Relaxed structures from a DFT study of these cases:
- a single Cu adatom on bare C54-TiSi2(001)
- a 2-atom Cu cluster on bare C54-TiSi2(001)
- a 3-atom Cu cluster on bare C54-TiSi2(001)

They can include metastable forms and reference structures, such as a clean host or a free molecule. Learned potentials proposed many of the starting structures, and made any amorphous part.

A clean slab (64 Si and 32 Ti atoms), relaxed in r2SCAN+rVV10 with the first 48 atoms held:
96
Lattice="12.5473 0 0 -1.763 12.492 0 0 0 25" pbc="T T F"
Si 4.962 0.254 2
Ti 2.242 0.781 2
Si 12.07 1.307 2
Si 9.447 1.815 2
Ti 6.727 2.342 2
Si 4.008 2.869 2
Si 1.384 3.377 2
Ti 11.212 3.904 2
Si 8.493 4.43 2
Si 5.869 4.939 2
Ti 3.15 5.465 2
Si 0.43 5.992 2
Si 10.354 6.5 2
Ti 7.634 7.027 2
Si 4.915 7.553 2
Si 2.292 8.062 2
Ti -0.428 8.588 2
Si 9.4 9.115 2
Si 6.776 9.623 2
Ti 4.057 10.15 2
Si 1.338 10.676 2
Si -1.286 11.184 2
Ti 8.542 11.711 2
Si 5.822 12.238 2
Ti 0 0 4.127
Si 9.828 0.527 4.127
Si 7.204 1.035 4.127
Ti 4.485 1.562 4.127
Si 1.765 2.088 4.127
Si 11.689 2.596 4.127
Ti 8.97 3.123 4.127
Si 6.25 3.65 4.127
Si 3.627 4.158 4.127
Ti 0.907 4.684 4.127
Si 10.735 5.211 4.127
Si 8.111 5.719 4.127
Ti 5.392 6.246 4.127
Si 2.673 6.773 4.127
Si 0.049 7.281 4.127
Ti 9.877 7.807 4.127
Si 7.158 8.334 4.127
Si 4.534 8.842 4.127
Ti 1.815 9.369 4.127
Si -0.905 9.896 4.127
Si 9.019 10.404 4.127
Ti 6.299 10.93 4.127
Si 3.58 11.457 4.127
Si 0.956 11.965 4.127
Ti 6.274 0 6.246
Ti 2.696 3.123 6.246
Ti -0.882 6.246 6.246
Ti 8.088 9.369 6.246
Si 3.537 0.581 6.291
Si 0.907 1.071 6.262
Ti 10.758 1.562 6.35
Si 8.063 2.052 6.262
Si 5.433 2.542 6.291
Si -0.041 3.704 6.291
Si 9.876 4.194 6.262
Ti 7.181 4.684 6.35
Si 4.486 5.175 6.262
Si 1.855 5.665 6.291
Si 8.929 6.827 6.291
Si 6.299 7.317 6.262
Ti 3.603 7.807 6.35
Si 0.908 8.298 6.262
Si 10.825 8.788 6.291
Si 5.351 9.95 6.291
Si 2.721 10.44 6.262
Ti 0.026 10.93 6.35
Si 9.878 11.421 6.262
Si 7.247 11.911 6.291
Si 11.293 0.033 8.391
Ti 8.607 0.732 8.389
Ti 0.362 2.391 8.389
Si 10.224 3.09 8.391
Si 7.715 3.156 8.391
Ti 5.03 3.855 8.389
Ti 9.332 5.514 8.389
Si 6.646 6.213 8.391
Si 4.138 6.279 8.391
Ti 1.452 6.978 8.389
Ti 5.754 8.637 8.389
Si 3.069 9.336 8.391
Si 0.56 9.402 8.391
Ti 10.422 10.101 8.389
Ti 2.177 11.76 8.389
Si -0.509 12.459 8.391
Si 5.854 1.175 8.469
Si 3.116 1.948 8.469
Si 2.277 4.298 8.469
Si -0.462 5.071 8.469
Si 11.246 7.421 8.469
Si 8.508 8.194 8.469
Si 7.669 10.544 8.469
Si 4.93 11.317 8.469

A slab (1 Cu, 64 Si and 32 Ti atoms), relaxed in r2SCAN+rVV10 with the first 48 atoms held:
97
Lattice="12.5473 0 0 -1.763 12.492 0 0 0 25" pbc="T T F"
Si 4.962 0.254 2
Ti 2.242 0.781 2
Si 12.07 1.307 2
Si 9.447 1.816 2
Ti 6.727 2.342 2
Si 4.008 2.869 2
Si 1.384 3.377 2
Ti 11.212 3.904 2
Si 8.493 4.43 2
Si 5.869 4.938 2
Ti 3.15 5.465 2
Si 0.43 5.992 2
Si 10.354 6.5 2
Ti 7.634 7.027 2
Si 4.915 7.553 2
Si 2.292 8.062 2
Ti -0.428 8.588 2
Si 9.4 9.115 2
Si 6.776 9.623 2
Ti 4.057 10.15 2
Si 1.338 10.676 2
Si -1.286 11.184 2
Ti 8.542 11.711 2
Si 5.822 12.238 2
Ti 0 0 4.127
Si 9.828 0.527 4.127
Si 7.204 1.035 4.127
Ti 4.485 1.562 4.127
Si 1.765 2.088 4.127
Si 11.689 2.596 4.127
Ti 8.97 3.123 4.127
Si 6.25 3.65 4.127
Si 3.627 4.158 4.127
Ti 0.907 4.684 4.127
Si 10.735 5.211 4.127
Si 8.111 5.719 4.127
Ti 5.392 6.246 4.127
Si 2.673 6.773 4.127
Si 0.049 7.281 4.127
Ti 9.877 7.807 4.127
Si 7.158 8.334 4.127
Si 4.534 8.842 4.127
Ti 1.814 9.369 4.127
Si -0.905 9.896 4.127
Si 9.019 10.404 4.127
Ti 6.299 10.93 4.127
Si 3.58 11.457 4.127
Si 0.956 11.965 4.127
Ti 2.673 3.132 6.23
Ti 7.169 4.708 6.232
Ti 3.613 7.792 6.248
Si 10.819 8.821 6.245
Ti 8.108 9.362 6.24
Si 5.467 9.819 6.231
Si 9.874 11.441 6.238
Si 3.552 0.595 6.322
Si 0.896 1.055 6.25
Ti 10.71 1.586 6.338
Si 5.418 2.63 6.259
Si -0.065 3.666 6.261
Si 9.869 4.222 6.274
Si 4.419 5.265 6.27
Si 1.843 5.68 6.271
Ti -0.875 6.24 6.275
Si 8.94 6.817 6.273
Si 6.358 7.232 6.261
Si 0.92 8.276 6.277
Si 2.763 10.356 6.341
Ti 0.075 10.916 6.349
Ti 6.271 0.014 6.423
Si 7.994 2.146 6.355
Si 7.241 11.91 6.355
Ti 10.526 10.18 8.347
Si 4.52 10.502 8.284
Si 11.266 0.029 8.357
Ti 8.69 0.844 8.427
Si 5.357 1.554 8.43
Ti 0.291 2.315 8.38
Si 10.111 3.132 8.422
Ti 4.798 3.982 8.392
Si 2.108 4.316 8.388
Si -0.49 4.823 8.389
Ti 9.363 5.598 8.401
Si 6.619 5.894 8.422
Si 4.121 6.556 8.397
Ti 1.254 6.838 8.42
Si 11.236 7.666 8.357
Si 8.753 8.264 8.444
Ti 6.064 8.508 8.388
Si 0.762 9.39 8.406
Ti 2.189 11.722 8.439
Si -0.494 12.429 8.357
Si 2.944 1.962 8.498
Si 7.501 3.542 8.49
Si 7.765 10.561 8.515
Cu 3.052 8.777 8.673
Si 4.714 12.438 9.531

A slab (1 Cu, 64 Si and 32 Ti atoms, net moment 1.2 μB), relaxed in r2SCAN+rVV10 with the first 48 atoms held:
97
Lattice="12.5473 0 0 -1.763 12.492 0 0 0 25" pbc="T T F"
Si 4.962 0.254 2
Ti 2.242 0.781 2
Si 12.07 1.307 2
Si 9.447 1.816 2
Ti 6.727 2.342 2
Si 4.008 2.869 2
Si 1.384 3.377 2
Ti 11.212 3.904 2
Si 8.493 4.43 2
Si 5.869 4.938 2
Ti 3.15 5.465 2
Si 0.43 5.992 2
Si 10.354 6.5 2
Ti 7.634 7.027 2
Si 4.915 7.553 2
Si 2.292 8.062 2
Ti -0.428 8.588 2
Si 9.4 9.115 2
Si 6.776 9.623 2
Ti 4.057 10.15 2
Si 1.338 10.676 2
Si -1.286 11.184 2
Ti 8.542 11.711 2
Si 5.822 12.238 2
Ti 0 0 4.127
Si 9.828 0.527 4.127
Si 7.204 1.035 4.127
Ti 4.485 1.562 4.127
Si 1.765 2.088 4.127
Si 11.689 2.596 4.127
Ti 8.97 3.123 4.127
Si 6.25 3.65 4.127
Si 3.627 4.158 4.127
Ti 0.907 4.684 4.127
Si 10.735 5.211 4.127
Si 8.111 5.719 4.127
Ti 5.392 6.246 4.127
Si 2.673 6.773 4.127
Si 0.049 7.281 4.127
Ti 9.877 7.807 4.127
Si 7.158 8.334 4.127
Si 4.534 8.842 4.127
Ti 1.814 9.369 4.127
Si -0.905 9.896 4.127
Si 9.019 10.404 4.127
Ti 6.299 10.93 4.127
Si 3.58 11.457 4.127
Si 0.956 11.965 4.127
Si 0.968 0.978 6.241
Ti 10.792 1.523 6.234
Si 6.295 7.321 6.243
Ti 8.066 9.376 6.219
Ti 0.034 10.942 6.236
Ti 4.513 12.484 6.238
Si 3.541 0.591 6.279
Si 8.1 1.997 6.258
Si 5.452 2.546 6.272
Ti 2.695 3.128 6.264
Si -0.044 3.594 6.253
Ti 7.222 4.661 6.34
Si 4.48 5.18 6.284
Si 1.864 5.691 6.318
Si 8.941 6.825 6.343
Si 0.837 8.4 6.323
Si 10.769 8.875 6.258
Si 5.34 9.943 6.264
Si 2.72 10.464 6.264
Si 9.823 11.48 6.276
Si 7.257 11.92 6.274
Si 9.944 4.088 6.374
Ti -0.871 6.218 6.44
Ti 3.562 7.831 6.357
Ti 0.628 2.194 8.347
Si 0.418 4.678 8.328
Si 11.316 0.334 8.433
Ti 8.595 0.642 8.424
Si 5.933 1.286 8.398
Si 3.475 2.003 8.422
Si 7.899 3.087 8.404
Ti 5.331 3.947 8.383
Ti 9.204 5.416 8.43
Si 4.083 6.234 8.41
Si 6.628 6.262 8.392
Ti 1.415 7.094 8.434
Ti 5.658 8.608 8.351
Si 3.007 9.374 8.406
Ti 10.171 10.186 8.412
Si 7.487 10.505 8.408
Si 4.911 11.208 8.41
Ti 2.199 11.839 8.378
Si 10.46 2.71 8.506
Si 11.318 7.971 8.455
Si 8.406 8.175 8.469
Si 0.456 9.778 8.492
Si -0.558 12.079 8.451
Cu 2.667 4.317 8.69
Si 11.509 6.01 9.528

A clean slab (64 Si and 32 Ti atoms), relaxed in RPBE with the first 48 atoms held:
96
Lattice="12.5473 0 0 -1.763 12.492 0 0 0 25" pbc="T T F"
Si 4.962 0.254 2
Ti 2.242 0.781 2
Si 12.07 1.307 2
Si 9.447 1.815 2
Ti 6.727 2.342 2
Si 4.008 2.869 2
Si 1.384 3.377 2
Ti 11.212 3.904 2
Si 8.493 4.43 2
Si 5.869 4.939 2
Ti 3.15 5.465 2
Si 0.43 5.992 2
Si 10.354 6.5 2
Ti 7.634 7.027 2
Si 4.915 7.553 2
Si 2.292 8.062 2
Ti -0.428 8.588 2
Si 9.4 9.115 2
Si 6.776 9.623 2
Ti 4.057 10.15 2
Si 1.338 10.676 2
Si -1.286 11.184 2
Ti 8.542 11.711 2
Si 5.822 12.238 2
Ti 0 0 4.127
Si 9.828 0.527 4.127
Si 7.204 1.035 4.127
Ti 4.485 1.562 4.127
Si 1.765 2.088 4.127
Si 11.689 2.596 4.127
Ti 8.97 3.123 4.127
Si 6.25 3.65 4.127
Si 3.627 4.158 4.127
Ti 0.907 4.684 4.127
Si 10.735 5.211 4.127
Si 8.111 5.719 4.127
Ti 5.392 6.246 4.127
Si 2.673 6.773 4.127
Si 0.049 7.281 4.127
Ti 9.877 7.807 4.127
Si 7.158 8.334 4.127
Si 4.534 8.842 4.127
Ti 1.815 9.369 4.127
Si -0.905 9.896 4.127
Si 9.019 10.404 4.127
Ti 6.299 10.93 4.127
Si 3.58 11.457 4.127
Si 0.956 11.965 4.127
Ti 6.274 0 6.288
Si 3.538 0.571 6.329
Si 0.918 1.059 6.304
Si 8.052 2.064 6.304
Si 5.432 2.552 6.329
Ti 2.696 3.123 6.288
Si -0.04 3.694 6.329
Si 9.888 4.182 6.304
Si 4.474 5.187 6.304
Si 1.855 5.675 6.329
Ti -0.882 6.246 6.288
Si 8.93 6.817 6.329
Si 6.31 7.305 6.304
Si 0.896 8.31 6.304
Si 10.824 8.798 6.329
Ti 8.088 9.369 6.288
Si 5.352 9.94 6.329
Si 2.733 10.428 6.304
Si 9.866 11.433 6.304
Si 7.247 11.921 6.329
Ti 10.758 1.562 6.363
Ti 7.181 4.684 6.363
Ti 3.603 7.807 6.363
Ti 0.026 10.93 6.363
Si 11.281 0.082 8.46
Ti 8.594 0.742 8.476
Si 5.839 1.2 8.528
Si 3.13 1.923 8.528
Ti 0.376 2.381 8.476
Si 10.236 3.041 8.46
Si 7.703 3.205 8.46
Ti 5.016 3.865 8.476
Si 2.262 4.323 8.528
Si -0.447 5.046 8.528
Ti 9.346 5.504 8.476
Si 6.659 6.164 8.46
Si 4.125 6.328 8.46
Ti 1.438 6.988 8.476
Si 11.232 7.446 8.528
Si 8.522 8.169 8.528
Ti 5.768 8.627 8.476
Si 3.081 9.287 8.46
Si 0.548 9.451 8.46
Ti 10.408 10.111 8.476
Si 7.654 10.569 8.528
Si 4.945 11.292 8.528
Ti 2.191 11.75 8.476
Si -0.496 12.41 8.46

A slab (1 Cu, 64 Si and 32 Ti atoms), relaxed in RPBE with the first 48 atoms held:
97
Lattice="12.5473 0 0 -1.763 12.492 0 0 0 25" pbc="T T F"
Si 4.962 0.254 2
Ti 2.242 0.781 2
Si 12.07 1.307 2
Si 9.447 1.816 2
Ti 6.727 2.342 2
Si 4.008 2.869 2
Si 1.384 3.377 2
Ti 11.212 3.904 2
Si 8.493 4.43 2
Si 5.869 4.938 2
Ti 3.15 5.465 2
Si 0.43 5.992 2
Si 10.354 6.5 2
Ti 7.634 7.027 2
Si 4.915 7.553 2
Si 2.292 8.062 2
Ti -0.428 8.588 2
Si 9.4 9.115 2
Si 6.776 9.623 2
Ti 4.057 10.15 2
Si 1.338 10.676 2
Si -1.286 11.184 2
Ti 8.542 11.711 2
Si 5.822 12.238 2
Ti 0 0 4.127
Si 9.828 0.527 4.127
Si 7.204 1.035 4.127
Ti 4.485 1.562 4.127
Si 1.765 2.088 4.127
Si 11.689 2.596 4.127
Ti 8.97 3.123 4.127
Si 6.25 3.65 4.127
Si 3.627 4.158 4.127
Ti 0.907 4.684 4.127
Si 10.735 5.211 4.127
Si 8.111 5.719 4.127
Ti 5.392 6.246 4.127
Si 2.673 6.773 4.127
Si 0.049 7.281 4.127
Ti 9.877 7.807 4.127
Si 7.158 8.334 4.127
Si 4.534 8.842 4.127
Ti 1.814 9.369 4.127
Si -0.905 9.896 4.127
Si 9.019 10.404 4.127
Ti 6.299 10.93 4.127
Si 3.58 11.457 4.127
Si 0.956 11.965 4.127
Si 0.908 1.051 6.297
Si 5.403 2.644 6.283
Ti 2.674 3.137 6.269
Si -0.063 3.673 6.315
Si 9.885 4.199 6.313
Ti 7.177 4.697 6.266
Si 4.421 5.271 6.305
Si 1.836 5.694 6.311
Ti -0.875 6.242 6.293
Si 8.947 6.796 6.315
Si 6.356 7.238 6.288
Ti 3.602 7.807 6.283
Si 0.897 8.293 6.307
Si 10.839 8.812 6.305
Ti 8.112 9.357 6.276
Si 5.418 9.846 6.293
Si 9.866 11.444 6.288
Ti 6.279 0.008 6.445
Si 3.553 0.58 6.361
Ti 10.72 1.574 6.36
Si 8.004 2.137 6.387
Si 2.788 10.345 6.408
Ti 0.059 10.922 6.372
Si 7.233 11.916 6.367
Si 11.246 0.071 8.433
Si 0.893 9.466 8.445
Ti 10.499 10.166 8.438
Si -0.461 12.412 8.433
Ti 8.567 0.778 8.524
Si 5.598 1.594 8.493
Si 3.053 1.936 8.527
Ti 0.335 2.334 8.472
Si 10.131 3.044 8.478
Si 7.52 3.502 8.54
Ti 4.819 3.991 8.455
Si 2.13 4.342 8.453
Si -0.496 4.9 8.48
Ti 9.364 5.55 8.483
Si 6.638 5.904 8.461
Si 4.119 6.577 8.46
Ti 1.308 6.897 8.492
Si 11.249 7.584 8.46
Si 8.74 8.21 8.485
Ti 6.068 8.504 8.453
Si 7.709 10.59 8.523
Si 4.838 10.713 8.484
Ti 2.276 11.758 8.539
Cu 3.23 8.919 8.768
Si 6.394 0.02 9.942

A clean slab (64 Si and 32 Ti atoms), relaxed in PBEsol with the first 48 atoms held:
96
Lattice="12.5473 0 0 -1.763 12.492 0 0 0 25" pbc="T T F"
Si 4.962 0.254 2
Ti 2.242 0.781 2
Si 12.07 1.307 2
Si 9.447 1.815 2
Ti 6.727 2.342 2
Si 4.008 2.869 2
Si 1.384 3.377 2
Ti 11.212 3.904 2
Si 8.493 4.43 2
Si 5.869 4.939 2
Ti 3.15 5.465 2
Si 0.43 5.992 2
Si 10.354 6.5 2
Ti 7.634 7.027 2
Si 4.915 7.553 2
Si 2.292 8.062 2
Ti -0.428 8.588 2
Si 9.4 9.115 2
Si 6.776 9.623 2
Ti 4.057 10.15 2
Si 1.338 10.676 2
Si -1.286 11.184 2
Ti 8.542 11.711 2
Si 5.822 12.238 2
Ti 0 0 4.127
Si 9.828 0.527 4.127
Si 7.204 1.035 4.127
Ti 4.485 1.562 4.127
Si 1.765 2.088 4.127
Si 11.689 2.596 4.127
Ti 8.97 3.123 4.127
Si 6.25 3.65 4.127
Si 3.627 4.158 4.127
Ti 0.907 4.684 4.127
Si 10.735 5.211 4.127
Si 8.111 5.719 4.127
Ti 5.392 6.246 4.127
Si 2.673 6.773 4.127
Si 0.049 7.281 4.127
Ti 9.877 7.807 4.127
Si 7.158 8.334 4.127
Si 4.534 8.842 4.127
Ti 1.815 9.369 4.127
Si -0.905 9.896 4.127
Si 9.019 10.404 4.127
Ti 6.299 10.93 4.127
Si 3.58 11.457 4.127
Si 0.956 11.965 4.127
Ti 6.274 0 6.25
Si 3.546 0.567 6.284
Si 0.904 1.066 6.256
Ti 10.758 1.562 6.33
Si 8.065 2.057 6.256
Si 5.423 2.556 6.284
Ti 2.696 3.123 6.25
Si -0.031 3.69 6.284
Si 9.874 4.189 6.256
Ti 7.181 4.684 6.33
Si 4.488 5.18 6.256
Si 1.846 5.679 6.284
Ti -0.882 6.246 6.25
Si 8.938 6.813 6.284
Si 6.296 7.312 6.256
Ti 3.603 7.807 6.33
Si 0.91 8.303 6.256
Si 10.816 8.802 6.284
Ti 8.088 9.369 6.25
Si 5.361 9.936 6.284
Si 2.719 10.435 6.256
Ti 0.026 10.93 6.33
Si 9.88 11.426 6.256
Si 7.238 11.925 6.284
Si 11.273 0.075 8.372
Ti 8.579 0.747 8.387
Si 5.822 1.222 8.433
Si 3.147 1.901 8.433
Ti 0.391 2.376 8.387
Si 10.244 3.048 8.372
Si 7.696 3.198 8.372
Ti 5.001 3.87 8.387
Si 2.245 4.345 8.433
Si -0.43 5.024 8.433
Ti 9.361 5.499 8.387
Si 6.666 6.171 8.372
Si 4.118 6.321 8.372
Ti 1.424 6.993 8.387
Si 11.214 7.468 8.433
Si 8.54 8.147 8.433
Ti 5.783 8.622 8.387
Si 3.088 9.294 8.372
Si 0.541 9.444 8.372
Ti 10.393 10.116 8.387
Si 7.637 10.591 8.433
Si 4.962 11.27 8.433
Ti 2.205 11.745 8.387
Si -0.489 12.417 8.372

A slab (1 Cu, 64 Si and 32 Ti atoms), relaxed in PBEsol with the first 48 atoms held:
97
Lattice="12.5473 0 0 -1.763 12.492 0 0 0 25" pbc="T T F"
Si 4.962 0.254 2
Ti 2.242 0.781 2
Si 12.07 1.307 2
Si 9.447 1.816 2
Ti 6.727 2.342 2
Si 4.008 2.869 2
Si 1.384 3.377 2
Ti 11.212 3.904 2
Si 8.493 4.43 2
Si 5.869 4.938 2
Ti 3.15 5.465 2
Si 0.43 5.992 2
Si 10.354 6.5 2
Ti 7.634 7.027 2
Si 4.915 7.553 2
Si 2.292 8.062 2
Ti -0.428 8.588 2
Si 9.4 9.115 2
Si 6.776 9.623 2
Ti 4.057 10.15 2
Si 1.338 10.676 2
Si -1.286 11.184 2
Ti 8.542 11.711 2
Si 5.822 12.238 2
Ti 0 0 4.127
Si 9.828 0.527 4.127
Si 7.204 1.035 4.127
Ti 4.485 1.562 4.127
Si 1.765 2.088 4.127
Si 11.689 2.596 4.127
Ti 8.97 3.123 4.127
Si 6.25 3.65 4.127
Si 3.627 4.158 4.127
Ti 0.907 4.684 4.127
Si 10.735 5.211 4.127
Si 8.111 5.719 4.127
Ti 5.392 6.246 4.127
Si 2.673 6.773 4.127
Si 0.049 7.281 4.127
Ti 9.877 7.807 4.127
Si 7.158 8.334 4.127
Si 4.534 8.842 4.127
Ti 1.814 9.369 4.127
Si -0.905 9.896 4.127
Si 9.019 10.404 4.127
Ti 6.299 10.93 4.127
Si 3.58 11.457 4.127
Si 0.956 11.965 4.127
Si 5.406 2.636 6.246
Ti 2.677 3.135 6.228
Ti 7.177 4.699 6.231
Ti 3.609 7.798 6.244
Si 10.808 8.827 6.245
Ti 8.109 9.358 6.244
Si 5.475 9.829 6.226
Si 9.88 11.44 6.239
Si 3.562 0.581 6.311
Si 0.896 1.049 6.252
Ti 10.722 1.576 6.32
Si 8.013 2.131 6.331
Si -0.042 3.658 6.259
Si 9.871 4.205 6.262
Si 4.434 5.263 6.26
Si 1.831 5.693 6.265
Ti -0.874 6.238 6.273
Si 8.956 6.795 6.271
Si 6.349 7.233 6.252
Si 0.91 8.29 6.269
Si 2.743 10.357 6.346
Ti 0.059 10.916 6.334
Si 7.222 11.926 6.334
Ti 6.273 0.011 6.421
Si 11.248 0.061 8.345
Ti 10.446 10.162 8.349
Si 4.567 10.543 8.29
Ti 8.655 0.84 8.421
Si 5.477 1.58 8.424
Ti 0.353 2.323 8.379
Si 10.174 3.069 8.386
Si 7.535 3.487 8.448
Ti 4.836 3.992 8.374
Si 2.159 4.366 8.365
Si -0.466 4.831 8.376
Ti 9.395 5.542 8.395
Si 6.663 5.927 8.377
Si 4.077 6.543 8.374
Ti 1.247 6.876 8.402
Si 11.223 7.658 8.35
Si 8.693 8.157 8.386
Ti 6.019 8.502 8.372
Si 0.767 9.45 8.387
Si 7.648 10.601 8.45
Ti 2.233 11.751 8.437
Si -0.49 12.386 8.351
Si 3.014 1.933 8.451
Cu 3.058 8.821 8.625
Si 4.733 12.443 9.591

A slab (2 Cu, 64 Si and 32 Ti atoms), relaxed in r2SCAN+rVV10 with the first 48 atoms held:
98
Lattice="12.5473 0 0 -1.763 12.492 0 0 0 25" pbc="T T F"
Si 4.962 0.254 2
Ti 2.242 0.781 2
Si 12.07 1.307 2
Si 9.447 1.816 2
Ti 6.727 2.342 2
Si 4.008 2.869 2
Si 1.384 3.377 2
Ti 11.212 3.904 2
Si 8.493 4.43 2
Si 5.869 4.938 2
Ti 3.15 5.465 2
Si 0.43 5.992 2
Si 10.354 6.5 2
Ti 7.634 7.027 2
Si 4.915 7.553 2
Si 2.292 8.062 2
Ti -0.428 8.588 2
Si 9.4 9.115 2
Si 6.776 9.623 2
Ti 4.057 10.15 2
Si 1.338 10.676 2
Si -1.286 11.184 2
Ti 8.542 11.711 2
Si 5.822 12.238 2
Ti 0 0 4.127
Si 9.828 0.527 4.127
Si 7.204 1.035 4.127
Ti 4.485 1.562 4.127
Si 1.765 2.088 4.127
Si 11.689 2.596 4.127
Ti 8.97 3.123 4.127
Si 6.25 3.65 4.127
Si 3.627 4.158 4.127
Ti 0.907 4.684 4.127
Si 10.735 5.211 4.127
Si 8.111 5.719 4.127
Ti 5.392 6.246 4.127
Si 2.673 6.773 4.127
Si 0.049 7.281 4.127
Ti 9.877 7.807 4.127
Si 7.158 8.334 4.127
Si 4.534 8.842 4.127
Ti 1.814 9.369 4.127
Si -0.905 9.896 4.127
Si 9.019 10.404 4.127
Ti 6.299 10.93 4.127
Si 3.58 11.457 4.127
Si 0.956 11.965 4.127
Si 8.073 2.056 6.249
Ti 2.723 3.104 6.208
Si -0.008 3.656 6.244
Si 1.001 8.169 6.239
Si 10.71 8.904 6.232
Ti 8.075 9.384 6.24
Si 9.885 11.446 6.238
Ti 6.263 0.014 6.257
Si 3.56 0.548 6.261
Si 0.938 1.002 6.251
Ti 10.758 1.575 6.3
Si 5.445 2.56 6.273
Si 9.888 4.19 6.268
Ti 7.188 4.686 6.311
Si 4.476 5.188 6.259
Si 1.885 5.621 6.298
Si 8.933 6.848 6.341
Si 6.282 7.319 6.255
Si 5.302 9.962 6.323
Si 2.767 10.456 6.309
Si 7.238 11.916 6.272
Ti 11.656 6.262 6.373
Ti 3.604 7.791 6.383
Ti 0.08 10.89 6.365
Si -0.401 8.697 8.149
Cu 1.872 9.338 8.177
Si 11.37 0.143 8.327
Ti 0.415 2.297 8.343
Ti 8.729 0.765 8.358
Si 6.009 1.335 8.431
Si 3.104 1.928 8.425
Si 10.247 3.045 8.391
Si 7.731 3.167 8.372
Ti 5.036 3.848 8.378
Si 2.321 4.241 8.445
Si -0.378 4.705 8.402
Ti 9.267 5.465 8.406
Si 6.685 6.2 8.354
Si 4.175 6.257 8.427
Ti 5.679 8.592 8.384
Ti 10.128 10.169 8.409
Si 7.46 10.53 8.427
Ti 2.386 11.968 8.417
Si -0.438 12.361 8.362
Ti 1.317 6.736 8.49
Si 8.38 8.178 8.503
Si 5.12 11.484 8.566
Si 11.324 6.737 9.192
Si 3.229 8.017 9.567
Cu 3.711 10.158 9.672

A slab (2 Cu, 64 Si and 32 Ti atoms), relaxed in RPBE with the first 48 atoms held:
98
Lattice="12.5473 0 0 -1.763 12.492 0 0 0 25" pbc="T T F"
Si 4.962 0.254 2
Ti 2.242 0.781 2
Si 12.07 1.307 2
Si 9.447 1.816 2
Ti 6.727 2.342 2
Si 4.008 2.869 2
Si 1.384 3.377 2
Ti 11.212 3.904 2
Si 8.493 4.43 2
Si 5.869 4.938 2
Ti 3.15 5.465 2
Si 0.43 5.992 2
Si 10.354 6.5 2
Ti 7.634 7.027 2
Si 4.915 7.553 2
Si 2.292 8.062 2
Ti -0.428 8.588 2
Si 9.4 9.115 2
Si 6.776 9.623 2
Ti 4.057 10.15 2
Si 1.338 10.676 2
Si -1.286 11.184 2
Ti 8.542 11.711 2
Si 5.822 12.238 2
Ti 0 0 4.127
Si 9.828 0.527 4.127
Si 7.204 1.035 4.127
Ti 4.485 1.562 4.127
Si 1.765 2.088 4.127
Si 11.689 2.596 4.127
Ti 8.97 3.123 4.127
Si 6.25 3.65 4.127
Si 3.627 4.158 4.127
Ti 0.907 4.684 4.127
Si 10.735 5.211 4.127
Si 8.111 5.719 4.127
Ti 5.392 6.246 4.127
Si 2.673 6.773 4.127
Si 0.049 7.281 4.127
Ti 9.877 7.807 4.127
Si 7.158 8.334 4.127
Si 4.534 8.842 4.127
Ti 1.814 9.369 4.127
Si -0.905 9.896 4.127
Si 9.019 10.404 4.127
Ti 6.299 10.93 4.127
Si 3.58 11.457 4.127
Si 0.956 11.965 4.127
Ti 2.72 3.105 6.247
Ti 6.259 0.016 6.296
Si 3.558 0.551 6.299
Si 0.945 1.002 6.299
Ti 10.754 1.576 6.3
Si 8.066 2.058 6.289
Si 5.446 2.569 6.305
Si -0.01 3.649 6.286
Si 9.903 4.17 6.317
Ti 7.191 4.686 6.335
Si 4.473 5.199 6.294
Si 1.871 5.628 6.347
Si 6.292 7.314 6.297
Si 0.989 8.182 6.28
Si 10.705 8.899 6.274
Ti 8.071 9.385 6.282
Si 2.763 10.445 6.349
Si 9.869 11.469 6.282
Si 7.237 11.931 6.308
Ti 11.645 6.265 6.408
Si 8.93 6.837 6.378
Ti 3.602 7.796 6.408
Si 5.303 9.96 6.361
Ti 0.074 10.89 6.394
Si -0.416 8.699 8.227
Cu 1.899 9.325 8.289
Si 11.337 0.222 8.401
Ti 8.7 0.762 8.448
Ti 0.462 2.31 8.441
Si 7.734 3.189 8.438
Ti 5.062 3.88 8.447
Si 6.678 6.181 8.425
Si -0.458 12.33 8.435
Si 5.963 1.348 8.491
Si 3.178 1.928 8.481
Si 10.279 2.96 8.473
Si 2.355 4.251 8.518
Si -0.427 4.71 8.46
Ti 9.259 5.436 8.487
Si 4.142 6.283 8.495
Ti 5.673 8.599 8.462
Ti 10.116 10.203 8.485
Si 7.454 10.544 8.488
Ti 2.363 11.944 8.489
Ti 1.307 6.731 8.589
Si 8.438 8.129 8.551
Si 5.087 11.465 8.624
Si 11.296 6.744 9.316
Si 3.208 7.983 9.793
Cu 3.743 10.157 9.904
